Relaxed structures: Fm-3m LaSe(100) on Fm-3m TiC(100)

1 cell of LaSe(100) on 2 of TiC(100), with [01-1] along [001]; the film is strained by +0.6% and +0.6% in the plane and +0.0% along its normal. The learned potential PET-MAD placed the film on the substrate, for up to three pairs of terminations. DFT then relaxed up to 6 Å on each side of the interface, with the rest of the substrate held and the rest of the film rigid, and the same atoms of each slab alone.

The interface (12 C, 4 La, 4 Se and 12 Ti atoms), relaxed in r2SCAN+rVV10:
32
Lattice="3.0589 3.0589 0 -3.0589 3.0589 0 0 0 36" pbc="T T F"
C -0.001 3.059 6.564
C 3.058 3.059 6.564
Ti 1.528 1.53 6.665
Ti 1.528 4.589 6.665
C 1.528 1.529 8.737
C 1.528 4.588 8.737
Ti -0.001 0.002 8.754
Ti -0.001 3.061 8.754
Ti -1.53 1.532 10.898
Ti 1.528 1.532 10.898
C 0 3.058 10.89
C 3.058 3.058 10.89
Ti -0.002 0.002 13.028
C -1.531 1.531 13.067
C 1.528 1.531 13.067
Ti -0.002 3.06 13.051
C -0.002 0.002 15.199
Ti 1.526 1.532 15.171
C -0.003 3.061 15.249
Ti 1.527 4.59 15.171
Ti 3.055 3.062 17.165
Ti -0.004 3.062 17.369
C 1.524 1.534 17.501
C 1.526 4.591 17.501
La 3.027 3.083 19.911
Se -0.028 3.08 20.379
Se 3.023 3.086 23.105
La -0.036 3.086 23.35
Se -0.04 3.088 26.277
La 3.02 3.089 26.322
La -0.043 3.093 29.172
Se 3.017 3.093 29.462

The strained slab of Fm-3m LaSe(100) alone (4 La and 4 Se atoms), relaxed in r2SCAN+rVV10:
8
Lattice="3.0589 3.0589 0 -3.0589 3.0589 0 0 0 22.4" pbc="T T F"
Se -0.057 3.102 6.508
La 3.002 3.102 6.837
La -0.055 3.099 9.667
Se 3.004 3.099 9.728
Se -0.055 3.098 12.685
La 3.005 3.098 12.73
La -0.058 3.103 15.58
Se 3.002 3.103 15.871
